Relaxed structures from a DFT study of an interstitial O2 molecule in amorphous In-Ga-Zn oxide (In:Ga:Zn = 2:1:1)

They can include metastable forms and reference structures, such as a clean host or a free molecule. Learned potentials proposed many of the starting structures, and made any amorphous part.

A periodic cell (Ga18In36O101Zn18, net moment 2 μB), relaxed in r2SCAN:
173
Lattice="12.999 0 0 0 12.999 0 0 0 12.999" pbc="T T T"
O 7.569 7.288 0.005
In 7.47 9.339 0.04
Zn 0.84 1.124 0.143
O 5.532 9.998 0.068
In 6.597 0.462 0.216
In 10.161 4.63 0.348
O 9.552 9.48 0.36
O 7.862 11.747 0.41
O 0.715 10.299 0.537
In 3.446 2.571 0.591
In 0.543 4.718 0.783
In 10.553 1.288 0.931
In 6.469 3.723 0.89
O 8.26 4.905 0.942
O 10.774 12.237 0.873
In 2.404 11.742 0.973
O 4.487 4.378 1.059
In 0.116 8.206 1.131
O 5.336 1.69 1.295
O 11.74 3.343 1.418
O 12.383 6.264 1.572
O 8.468 0.977 1.725
Ga 7.959 6.636 1.685
O 0.712 12.878 1.715
Zn 3.828 8.033 1.76
Zn 5.5 10.785 1.804
In 12.291 11.244 1.885
O 1.961 7.766 2.003
Ga 8.378 12.111 2.183
O 9.716 6.853 2.256
O 7.601 8.785 2.362
In 9.744 9.028 2.391
O 11.844 9.235 2.406
O 3.894 11.916 2.384
O 2.891 1.956 2.69
O 1.665 4.773 2.701
O 6.654 11.938 2.835
Zn 4.635 0.811 2.911
O 7.079 3.658 2.931
O 6.568 6.451 2.935
O 4.836 9.183 2.94
O 11.04 1.238 3.003
Ga 11.85 2.874 3.217
O 9.604 11.152 3.15
Zn 1.381 0.7 3.319
In 11.346 6.218 3.397
Ga 1.792 6.54 3.365
In 7.961 1.933 3.538
Ga 6.309 8.241 3.614
Ga 2.136 3.328 3.717
Zn 3.812 10.705 3.963
O 12.527 11.367 4.044
O 0.47 2.396 4.058
O 11.126 4.279 4.063
Ga 6.945 5.042 4.108
O 0.194 6.816 4.207
O 5.978 1.296 4.286
O 3.274 6.794 4.39
In 10.777 12.706 4.412
O 9.939 8.759 4.537
O 8.611 0.174 4.623
O 2.143 12.721 4.72
O 2.583 9.655 4.95
Zn 11.607 9.746 4.881
Zn 8.969 10.417 5.015
In 6.612 12.289 4.998
O 9.042 2.818 5.123
O 2.944 3.582 5.313
O 5.652 4.558 5.325
O 8.249 5.762 5.251
O 4.674 11.786 5.314
Zn 3.849 5.285 5.408
O 5.89 7.864 5.392
O 7.151 10.245 5.351
In 1.146 11.049 5.528
Zn 5.466 2.637 5.61
O 10.978 6.42 5.688
Zn 9.243 7.425 5.749
O 10.453 11.204 5.945
Zn 12.943 2.029 6.006
In 10.119 4.419 5.952
Ga 12.746 7.086 5.956
In 3.721 8.218 5.993
Ga 3.435 12.928 6.049
O 11.625 0.632 6.077
O 12.884 8.933 6.088
In 8.602 1.331 6.461
Zn 6.775 6.415 6.527
O 4.281 1.418 6.768
Ga 6.699 9.332 6.881
O 1.392 1.385 7.038
O 7.165 12.79 7.041
O 6.909 2.428 7.071
Zn 2.715 2.72 7.086
O 11.87 3.404 7.075
O 3.753 6.33 7.118
O 0.711 6.142 7.157
O 2.653 11.748 7.235
O 7.996 7.981 7.258
O 0.035 11.42 7.316
Ga 11.301 12.197 7.37
O 10.541 8.591 7.521
O 5.024 9.011 7.645
O 9.059 4.368 7.765
O 2.359 8.834 7.836
O 9.823 0.566 7.921
Zn 0.525 9.546 7.863
O 11.311 7.762 7.97
O 6.373 5.405 8.07
Ga 7.28 3.821 8.197
In 5.753 0.934 8.335
Zn 11.282 1.953 8.286
O 2.561 4.039 8.513
In 12.927 4.725 8.47
In 2.246 6.865 8.526
O 7.337 10.311 8.485
In 1.288 12.901 8.51
In 4.484 4.853 8.613
In 3.624 10.427 8.605
In 8.511 12.063 8.612
O 10.39 11.059 8.732
O 12.228 0.328 9.082
O 5.381 2.953 9.123
O 4.785 12.169 9.194
O 11.159 5.499 9.298
In 8.351 8.724 9.43
Zn 5.251 7.813 9.526
Ga 9.615 4.489 9.567
O 12.927 9.283 9.632
O 7.334 0.356 9.798
O 2.488 1.066 9.849
O 10.416 2.754 9.861
O 0.276 3.223 9.883
O 7.905 3.605 9.949
O 0.814 6.246 9.883
Ga 11.274 9.947 9.893
O 1.993 11.361 9.896
O 3.959 6.389 9.978
O 7.024 7.379 10.207
O 10.219 8.491 10.316
O 4.823 9.579 10.342
In 2.254 3.019 10.394
In 6.243 11.266 10.51
Ga 11.589 12.907 10.748
In 8.652 1.812 10.856
In 11.311 6.746 10.943
Zn 5.88 3.251 10.957
In 3.439 12.646 11.027
O 8.022 10.267 11.081
O 9.767 12.994 11.083
O 9.329 5.627 11.222
O 2.374 8.495 11.214
In 1.015 10.099 11.33
O 11.768 11.114 11.296
In 11.882 3.015 11.365
Ga 7.547 6.176 11.531
Ga 1.366 6.994 11.458
O 3.883 3.441 11.569
O 5.369 12.608 11.83
O 6.167 5.008 11.883
Ga 4.052 9.195 12.033
O 12.25 1.057 12.067
O 12.768 7.828 12.066
O 11.876 4.959 12.182
O 7.049 2.274 12.253
In 4.116 5.59 12.327
O 3.042 10.803 12.266
In 9.683 11.256 12.316
O 9.949 2.664 12.495
O 1.991 5.725 12.578
O 2.71 0.567 12.853
O 1.368 2.974 12.954
O 4.335 7.589 12.984

A periodic cell (Ga18In36O101Zn18, net moment 2 μB), relaxed in HSE06:
173
Lattice="12.999 0 0 0 12.999 0 0 0 12.999" pbc="T T T"
O 7.592 7.295 0.004
In 7.463 9.338 0.043
O 1.358 2.961 0.137
O 5.535 9.982 0.076
In 6.575 0.473 0.184
Zn 0.832 1.115 0.154
In 10.134 4.538 0.337
O 9.513 9.527 0.382
O 7.857 11.81 0.413
O 0.717 10.299 0.501
In 3.432 2.567 0.599
In 0.542 4.736 0.791
In 6.47 3.718 0.899
O 8.261 4.909 0.925
In 2.405 11.742 0.948
O 10.808 12.26 0.858
In 10.534 1.289 0.976
O 4.498 4.359 1.043
In 0.108 8.203 1.101
O 5.329 1.681 1.279
O 11.655 3.317 1.443
O 12.39 6.263 1.575
Ga 7.98 6.639 1.681
Zn 3.803 8.023 1.742
O 0.731 12.848 1.722
O 8.485 0.997 1.77
Zn 5.492 10.776 1.813
In 12.3 11.239 1.871
O 1.936 7.773 1.999
Ga 8.352 12.136 2.197
O 9.708 6.88 2.303
O 11.825 9.247 2.32
O 7.596 8.786 2.368
In 9.739 9.046 2.4
O 3.874 11.899 2.367
O 2.911 1.955 2.708
O 1.661 4.793 2.71
O 6.641 11.939 2.849
Zn 4.654 0.801 2.906
O 7.116 3.662 2.921
O 6.578 6.441 2.916
O 4.822 9.167 2.927
O 11.06 1.216 3.032
O 9.591 11.173 3.141
Ga 11.84 2.863 3.233
Zn 1.402 0.704 3.31
In 11.345 6.198 3.383
Ga 1.771 6.556 3.368
In 7.973 1.943 3.564
Ga 6.291 8.219 3.588
Ga 2.13 3.335 3.698
O 0.471 2.401 4.049
Zn 3.809 10.699 3.955
O 12.516 11.337 4.043
O 11.136 4.277 4.077
Ga 6.944 5.042 4.099
O 0.17 6.825 4.2
O 6.002 1.306 4.283
O 3.248 6.815 4.394
In 10.785 12.696 4.428
O 9.937 8.787 4.54
O 8.613 0.177 4.643
O 2.119 12.736 4.746
O 2.589 9.672 4.978
Zn 11.59 9.762 4.958
Zn 8.963 10.44 4.996
In 6.61 12.306 5.01
O 9.052 2.815 5.147
O 8.236 5.76 5.248
O 2.934 3.602 5.287
O 5.643 4.546 5.291
O 4.668 11.826 5.265
Zn 3.851 5.297 5.382
O 5.887 7.875 5.367
O 7.157 10.29 5.395
In 1.143 11.058 5.518
Zn 5.48 2.634 5.613
O 10.967 6.413 5.683
Zn 9.232 7.424 5.712
Zn 12.948 2.026 6.008
In 10.131 4.417 5.958
Ga 12.736 7.066 5.951
In 3.738 8.227 5.987
O 10.45 11.215 5.958
Ga 3.436 12.925 6.049
O 11.636 0.622 6.085
O 12.873 8.904 6.12
In 8.592 1.326 6.467
Zn 6.788 6.449 6.525
O 4.293 1.41 6.761
Ga 6.716 9.361 6.902
Zn 2.724 2.718 7.031
O 1.386 1.4 7.066
O 6.918 2.434 7.086
O 11.874 3.409 7.091
O 0.7 6.118 7.147
O 3.779 6.342 7.097
O 7.159 12.804 7.054
O 2.667 11.752 7.241
O 7.998 8.006 7.257
O 0.048 11.41 7.303
Ga 11.314 12.197 7.382
O 10.575 8.587 7.566
O 5.032 9.039 7.626
O 9.087 4.385 7.772
O 9.817 0.573 7.913
O 2.378 8.824 7.851
Zn 0.545 9.54 7.876
O 6.392 5.392 8.043
O 11.263 7.708 7.989
Ga 7.317 3.83 8.185
In 5.756 0.941 8.343
Zn 11.278 1.944 8.279
O 2.619 4.038 8.46
In 12.915 4.738 8.487
In 2.265 6.842 8.48
O 7.353 10.326 8.511
In 1.293 12.892 8.499
In 4.517 4.862 8.596
In 3.631 10.431 8.597
In 8.519 12.079 8.619
O 10.389 11.071 8.738
O 12.23 0.309 9.07
O 5.361 2.944 9.14
O 4.797 12.165 9.188
O 11.176 5.488 9.356
Zn 5.247 7.815 9.534
In 8.338 8.74 9.457
Ga 9.628 4.478 9.575
O 12.921 9.314 9.646
O 7.339 0.362 9.796
O 2.498 1.04 9.833
O 0.87 6.236 9.843
O 10.434 2.752 9.867
O 0.33 3.266 9.909
O 7.921 3.583 9.934
O 3.969 6.381 9.946
Ga 11.262 9.954 9.908
O 2.003 11.36 9.89
O 7.027 7.381 10.206
In 2.323 3.004 10.285
O 10.206 8.493 10.316
O 4.816 9.578 10.34
In 6.238 11.261 10.5
Ga 11.583 12.901 10.741
In 8.657 1.804 10.853
Zn 5.875 3.256 10.962
In 11.244 6.731 10.995
In 3.44 12.638 11.021
O 7.999 10.273 11.102
O 9.762 12.991 11.067
O 9.307 5.619 11.217
In 11.907 3.002 11.347
O 2.353 8.493 11.254
In 1.032 10.107 11.316
O 11.735 11.118 11.305
Ga 1.354 6.979 11.43
Ga 7.532 6.18 11.537
O 3.844 3.436 11.575
O 5.366 12.601 11.81
O 6.153 5.014 11.877
O 12.29 1.06 12.015
Ga 4.05 9.19 12.029
O 12.741 7.762 12.059
O 11.845 4.913 12.206
O 7.053 2.282 12.257
In 4.099 5.574 12.334
O 3.055 10.805 12.257
In 9.67 11.288 12.336
O 9.95 2.603 12.484
O 1.981 5.721 12.566
O 2.702 0.562 12.835
O 4.328 7.576 12.97

A periodic cell (Ga18In36O101Zn18, charge -1, net moment 1 μB), relaxed in r2SCAN:
173
Lattice="12.999 0 0 0 12.999 0 0 0 12.999" pbc="T T T"
O 5.599 10 0.023
In 6.643 0.468 0.201
Zn 0.789 1.303 0.326
O 9.586 9.527 0.373
O 7.886 11.748 0.39
In 3.513 2.552 0.566
O 0.736 10.323 0.575
In 0.571 4.656 0.779
In 10.636 1.335 0.946
In 6.525 3.71 0.889
O 10.808 12.27 0.88
O 8.256 4.936 0.954
In 2.395 11.784 0.981
O 4.552 4.361 1.07
In 0.129 8.198 1.157
O 5.378 1.68 1.288
O 12.316 2.862 1.403
O 12.513 6.242 1.641
O 8.49 0.968 1.7
Ga 7.966 6.686 1.669
Zn 3.812 8.012 1.774
Zn 5.519 10.774 1.768
O 0.714 12.899 1.765
In 12.301 11.251 1.905
O 1.961 7.768 2.054
O 9.762 6.861 2.183
Ga 8.402 12.106 2.163
O 7.617 8.727 2.333
In 9.759 9.019 2.391
O 11.858 9.238 2.417
O 3.914 11.913 2.378
O 2.921 1.944 2.685
O 1.692 4.734 2.727
O 6.672 11.926 2.809
Zn 4.674 0.795 2.897
O 7.125 3.631 2.925
O 6.57 6.433 2.913
O 4.849 9.188 2.907
O 10.939 1.266 3.075
O 9.607 11.139 3.148
Ga 11.981 2.787 3.213
Zn 1.436 0.673 3.361
In 11.358 6.19 3.385
Ga 1.739 6.514 3.393
In 8.031 1.916 3.523
Ga 6.305 8.223 3.592
Ga 2.185 3.302 3.747
O 11.126 4.203 3.92
Zn 3.817 10.698 3.951
Ga 6.987 5.029 4.082
O 12.528 11.355 4.064
O 0.544 2.344 4.155
O 6.005 1.289 4.274
O 0.18 6.783 4.299
O 3.255 6.765 4.385
In 10.773 12.682 4.423
O 9.942 8.728 4.533
O 8.609 0.154 4.634
O 2.149 12.669 4.759
O 2.593 9.646 4.944
Zn 11.601 9.718 4.87
Zn 8.969 10.372 5.024
In 6.615 12.278 4.976
O 9.037 2.798 5.149
O 8.268 5.751 5.233
O 3.02 3.536 5.34
O 5.681 4.555 5.298
O 7.14 10.229 5.313
O 4.686 11.757 5.32
Zn 3.877 5.273 5.39
O 5.838 7.859 5.355
Zn 5.461 2.627 5.59
O 10.97 6.331 5.618
In 1.138 10.998 5.565
In 10.137 4.385 5.888
Zn 9.312 7.432 5.859
O 10.443 11.183 5.945
Zn 12.969 1.969 6.044
In 3.697 8.193 5.974
O 11.646 0.584 6.093
Ga 12.658 7.078 6.064
O 12.893 8.939 6.074
Ga 3.448 12.886 6.074
In 8.577 1.305 6.467
Zn 6.748 6.384 6.475
O 4.293 1.385 6.768
Ga 6.652 9.33 6.846
O 7.141 12.778 7.04
O 1.421 1.371 7.087
O 6.902 2.429 7.062
Zn 2.756 2.697 7.141
O 11.868 3.356 7.052
O 3.77 6.305 7.107
O 0.728 6.103 7.187
O 7.874 7.939 7.198
O 2.651 11.722 7.264
O 0.032 11.377 7.366
Ga 11.304 12.172 7.369
O 4.984 9.014 7.627
O 10.319 8.181 7.653
O 9.107 4.42 7.75
O 9.808 0.559 7.924
O 2.315 8.819 7.855
Zn 0.452 9.48 7.888
O 11.479 7.634 7.969
Ga 7.337 3.837 8.133
O 6.372 5.381 8.052
Zn 11.262 1.932 8.295
In 5.745 0.926 8.354
In 0.008 4.603 8.424
O 7.374 10.267 8.43
In 2.273 6.841 8.519
In 1.293 12.882 8.544
O 2.533 4.04 8.561
In 4.489 4.823 8.632
In 3.598 10.405 8.641
In 8.492 12.038 8.598
O 10.377 11.054 8.694
O 12.23 0.322 9.077
O 5.314 2.907 9.117
In 8.503 8.665 9.242
O 4.783 12.152 9.211
O 11.284 5.381 9.373
Zn 5.274 7.845 9.454
Ga 9.649 4.498 9.551
O 12.864 9.18 9.682
O 7.346 0.333 9.807
O 2.516 1.047 9.862
O 10.429 2.754 9.878
O 0.301 3.166 9.879
O 7.898 3.523 9.876
O 0.83 6.327 9.947
O 3.975 6.412 9.943
Ga 11.251 10.018 9.891
O 1.961 11.33 9.935
O 7.058 7.476 10.125
O 4.851 9.591 10.334
In 11.802 7.116 10.361
O 10.246 8.559 10.413
In 2.262 2.98 10.497
In 6.265 11.266 10.52
Ga 11.648 12.955 10.776
In 8.688 1.808 10.852
Zn 5.937 3.252 10.911
O 8.091 10.325 11.026
O 9.822 0.032 11.104
O 9.211 5.59 11.092
In 3.44 12.637 11.064
O 2.462 8.526 11.174
O 11.822 11.149 11.279
In 11.91 3.056 11.381
Ga 7.494 6.248 11.425
In 1.017 10.062 11.388
Ga 1.517 7.018 11.535
O 3.974 3.439 11.56
O 6.176 5.038 11.808
O 5.383 12.621 11.839
Ga 4.104 9.208 12.034
O 12.3 1.094 12.072
O 12.927 7.911 12.077
O 7.094 2.29 12.246
O 11.931 4.933 12.277
O 3.074 10.803 12.303
In 9.717 11.292 12.314
In 4.176 5.571 12.352
O 9.992 2.746 12.549
O 2.069 5.724 12.633
O 1.512 3.028 12.751
O 2.685 0.589 12.879
O 7.616 7.296 12.943
In 7.54 9.346 12.941
In 9.998 4.875 12.964
O 4.348 7.593 12.995

A periodic cell (Ga18In36O101Zn18, charge -1, net moment 1 μB), relaxed in HSE06:
173
Lattice="12.999 0 0 0 12.999 0 0 0 12.999" pbc="T T T"
O 5.603 9.983 0.038
In 6.627 0.478 0.17
Zn 0.793 1.287 0.323
O 9.546 9.568 0.394
O 7.879 11.806 0.4
O 0.746 10.324 0.545
In 3.516 2.54 0.568
In 0.569 4.641 0.776
In 6.537 3.699 0.908
O 8.26 4.939 0.936
O 10.84 12.283 0.867
In 10.628 1.33 0.985
In 2.399 11.778 0.963
O 4.573 4.337 1.066
In 0.118 8.183 1.13
O 5.381 1.668 1.278
O 12.303 2.827 1.414
O 12.529 6.231 1.639
O 8.508 0.985 1.742
Ga 7.989 6.688 1.667
Zn 3.789 8.011 1.766
Zn 5.517 10.761 1.783
O 0.733 12.873 1.768
In 12.313 11.242 1.891
O 1.938 7.767 2.044
O 9.757 6.882 2.236
Ga 8.375 12.13 2.18
O 7.616 8.722 2.347
O 11.841 9.246 2.33
In 9.756 9.031 2.4
O 3.896 11.895 2.369
O 2.933 1.943 2.691
O 1.694 4.729 2.72
O 6.657 11.929 2.829
Zn 4.694 0.776 2.892
O 7.167 3.636 2.922
O 6.583 6.419 2.897
O 4.838 9.172 2.904
O 10.954 1.25 3.1
O 9.592 11.159 3.141
Ga 11.987 2.772 3.222
Zn 1.455 0.671 3.354
In 11.365 6.161 3.365
Ga 1.726 6.51 3.38
In 8.041 1.922 3.547
Ga 6.29 8.196 3.571
Ga 2.183 3.299 3.74
O 11.132 4.19 3.921
Zn 3.821 10.697 3.957
Ga 6.987 5.029 4.08
O 12.513 11.326 4.061
O 0.551 2.342 4.155
O 6.025 1.301 4.271
O 0.169 6.765 4.287
O 3.233 6.773 4.379
In 10.776 12.674 4.432
O 9.933 8.759 4.54
O 8.607 0.158 4.655
O 2.121 12.678 4.785
O 2.605 9.66 4.977
Zn 11.571 9.739 4.961
Zn 8.951 10.4 4.996
In 6.607 12.302 4.993
O 9.046 2.796 5.167
O 8.255 5.753 5.24
O 3.003 3.548 5.332
O 5.672 4.546 5.27
O 5.836 7.864 5.336
O 4.672 11.813 5.285
Zn 3.874 5.278 5.371
O 7.134 10.278 5.361
Zn 5.47 2.625 5.597
O 10.967 6.318 5.601
In 1.132 11 5.552
Zn 9.306 7.428 5.831
In 10.144 4.382 5.888
Ga 12.658 7.058 6.047
In 3.711 8.191 5.966
O 10.432 11.197 5.954
O 11.657 0.574 6.094
Zn 12.979 1.96 6.05
O 12.895 8.914 6.088
Ga 3.433 12.896 6.086
In 8.568 1.307 6.472
Zn 6.751 6.408 6.477
O 4.297 1.387 6.773
Ga 6.659 9.36 6.868
O 1.426 1.374 7.109
O 6.91 2.435 7.068
Zn 2.758 2.704 7.129
O 11.871 3.356 7.065
O 3.776 6.311 7.088
O 7.134 12.794 7.054
O 0.71 6.084 7.188
O 7.866 7.966 7.202
O 2.658 11.729 7.279
O 0.041 11.369 7.35
Ga 11.315 12.178 7.371
O 10.311 8.144 7.649
O 4.984 9.038 7.614
O 9.123 4.424 7.755
O 9.802 0.57 7.913
O 2.33 8.809 7.876
Zn 0.479 9.483 7.892
O 6.376 5.369 8.035
O 11.457 7.623 7.954
Ga 7.355 3.84 8.132
Zn 11.253 1.925 8.295
In 5.748 0.936 8.361
In 12.971 4.617 8.439
In 2.278 6.822 8.486
O 7.385 10.284 8.456
In 1.299 12.879 8.547
O 2.577 4.035 8.562
In 4.507 4.83 8.631
In 3.6 10.409 8.639
In 8.496 12.055 8.596
O 10.374 11.074 8.688
O 12.233 0.309 9.072
O 5.321 2.908 9.126
In 8.487 8.667 9.241
O 4.788 12.156 9.209
O 11.284 5.401 9.413
Zn 5.267 7.851 9.46
Ga 9.657 4.496 9.554
O 12.845 9.199 9.683
O 7.354 0.336 9.804
O 2.499 1.034 9.885
O 10.447 2.762 9.888
O 0.333 3.218 9.901
O 7.916 3.5 9.866
O 0.837 6.358 9.919
O 3.965 6.421 9.904
Ga 11.233 10.04 9.893
O 1.961 11.325 9.935
O 7.059 7.481 10.126
In 11.825 7.17 10.313
O 4.848 9.597 10.332
O 10.235 8.569 10.378
In 2.289 2.977 10.477
In 6.264 11.267 10.504
Ga 11.646 12.946 10.773
In 8.696 1.802 10.851
Zn 5.941 3.262 10.918
O 9.822 0.03 11.094
O 9.181 5.564 11.091
O 8.071 10.341 11.053
In 3.441 12.63 11.063
O 2.453 8.533 11.204
O 11.799 11.148 11.282
In 11.932 3.025 11.378
Ga 7.483 6.256 11.432
In 1.024 10.063 11.381
Ga 1.522 7.011 11.518
O 3.967 3.435 11.571
O 6.156 5.057 11.794
O 5.384 12.615 11.819
O 12.338 1.084 12.035
Ga 4.106 9.21 12.033
O 12.921 7.876 12.064
O 7.102 2.299 12.253
O 11.912 4.854 12.322
O 3.089 10.81 12.295
In 9.698 11.321 12.336
In 4.171 5.556 12.381
O 9.987 2.686 12.545
O 2.068 5.711 12.61
O 1.53 3.019 12.795
O 2.696 0.579 12.878
In 9.966 4.796 12.913
O 7.63 7.302 12.946
In 7.534 9.343 12.935
O 4.335 7.585 12.989

A periodic cell (Ga18In36O101Zn18, charge -2), relaxed in r2SCAN:
173
Lattice="12.999 0 0 0 12.999 0 0 0 12.999" pbc="T T T"
In 6.634 0.49 0.164
Zn 0.793 1.334 0.287
O 7.873 11.766 0.341
O 9.596 9.568 0.401
In 3.513 2.57 0.534
O 0.768 10.33 0.515
In 6.533 3.734 0.847
In 0.576 4.651 0.761
O 10.774 12.302 0.842
In 10.618 1.359 0.901
O 8.283 4.954 0.949
In 2.42 11.837 0.927
O 4.56 4.386 1.029
In 0.133 8.2 1.089
O 5.385 1.705 1.25
O 12.318 2.834 1.374
O 8.458 0.978 1.648
O 12.537 6.252 1.636
O 0.717 12.915 1.639
Ga 8 6.712 1.661
Zn 5.518 10.761 1.74
Zn 3.797 7.996 1.772
In 12.294 11.267 1.808
O 1.947 7.724 2.016
Ga 8.403 12.114 2.103
O 9.783 6.891 2.216
O 7.653 8.731 2.324
O 11.892 9.282 2.317
O 3.942 11.916 2.322
In 9.824 9.034 2.44
O 2.917 1.927 2.577
O 1.646 4.673 2.717
O 6.7 11.881 2.79
Zn 4.602 0.839 2.853
O 7.12 3.625 2.885
O 6.582 6.438 2.88
O 4.848 9.185 2.873
O 10.842 1.306 3.046
O 9.621 11.17 3.107
Ga 11.95 2.777 3.173
In 11.393 6.199 3.381
Ga 1.712 6.471 3.36
Zn 0.994 0.397 3.492
In 8.029 1.911 3.481
Ga 6.31 8.237 3.553
Ga 2.147 3.18 3.676
O 11.135 4.204 3.89
Zn 3.743 10.766 3.926
O 12.639 11.764 3.893
Ga 6.954 5.018 4.041
O 0.494 2.247 4.113
O 5.981 1.285 4.217
O 0.198 6.74 4.335
O 3.256 6.729 4.316
In 10.758 12.68 4.385
O 8.579 0.146 4.599
O 9.827 8.764 4.611
O 2.174 12.518 4.664
O 2.575 9.607 4.876
Zn 8.874 10.459 4.854
In 6.556 12.292 4.934
O 9.021 2.793 5.12
O 5.635 4.531 5.243
O 8.225 5.701 5.222
O 2.963 3.479 5.28
Zn 3.809 5.216 5.328
O 5.826 7.844 5.307
O 7.077 10.236 5.274
O 4.656 11.738 5.334
In 0.993 10.873 5.42
Zn 5.434 2.602 5.552
O 10.947 6.326 5.568
In 10.135 4.377 5.837
Zn 9.258 7.358 5.864
In 3.697 8.172 5.897
Zn 12.956 1.973 6.035
O 12.911 8.987 5.976
Zn 11.082 9.518 5.972
O 10.298 11.284 5.996
O 11.576 0.637 6.072
Ga 12.639 7.071 6.098
Ga 3.367 12.849 6.053
In 8.558 1.29 6.426
Zn 6.67 6.366 6.419
O 4.275 1.348 6.723
Ga 6.645 9.328 6.809
O 1.454 1.273 6.957
O 6.886 2.432 7.022
O 11.885 3.368 7.016
O 3.799 6.275 7.038
O 7.121 12.773 7.004
Zn 2.744 2.654 7.099
O 0.788 6.054 7.126
O 7.836 7.904 7.165
O 12.967 11.361 7.285
O 2.622 11.671 7.253
Ga 11.29 12.277 7.396
O 10.442 8.349 7.512
O 4.981 8.989 7.588
O 9.141 4.427 7.721
O 2.315 8.793 7.812
O 9.762 0.618 7.938
O 11.693 7.626 7.861
Zn 0.454 9.438 7.855
O 6.377 5.359 8.01
Ga 7.376 3.84 8.065
In 5.725 0.909 8.319
Zn 11.227 1.982 8.262
In 0.028 4.608 8.395
O 7.405 10.238 8.378
O 2.539 4.007 8.505
In 2.317 6.817 8.459
In 1.283 12.835 8.485
In 4.498 4.783 8.581
In 3.604 10.38 8.602
In 8.466 12.036 8.561
O 10.377 11.132 8.695
O 12.22 0.335 9.017
O 5.272 2.864 9.1
In 8.56 8.614 9.109
O 4.795 12.121 9.184
O 11.324 5.327 9.421
Zn 5.308 7.836 9.412
Ga 9.655 4.505 9.533
O 12.88 9.26 9.673
O 7.33 0.331 9.773
O 2.521 1.036 9.767
O 0.313 3.14 9.822
O 7.887 3.521 9.817
O 10.422 2.758 9.857
O 0.864 6.333 9.881
O 4.006 6.393 9.881
Ga 11.242 10.059 9.857
O 1.964 11.326 9.911
In 11.86 7.202 10.109
O 7.098 7.485 10.075
O 10.255 8.568 10.326
O 4.861 9.57 10.301
In 2.274 2.953 10.456
In 6.268 11.247 10.526
Ga 11.63 12.978 10.732
In 8.673 1.811 10.805
Zn 5.936 3.266 10.867
O 8.107 10.336 11.005
In 3.446 12.637 10.999
O 9.811 0.06 11.076
O 9.195 5.577 11.062
O 2.476 8.512 11.148
In 11.924 3.076 11.333
O 11.787 11.179 11.26
Ga 7.498 6.271 11.395
In 1.043 10.062 11.369
O 3.972 3.46 11.521
Ga 1.497 7.016 11.498
O 6.184 5.054 11.774
O 5.383 12.635 11.801
O 12.309 1.113 12.007
O 12.916 7.907 12.007
Ga 4.116 9.201 12.01
O 7.091 2.312 12.203
O 11.949 4.896 12.303
In 4.174 5.585 12.313
O 3.106 10.808 12.269
In 9.707 11.304 12.273
O 9.977 2.756 12.504
O 2.066 5.728 12.595
O 1.51 3.043 12.693
O 2.706 0.615 12.784
In 10.002 4.877 12.92
O 7.647 7.303 12.923
In 7.572 9.354 12.933
O 4.356 7.595 12.983
O 5.627 10.001 12.977
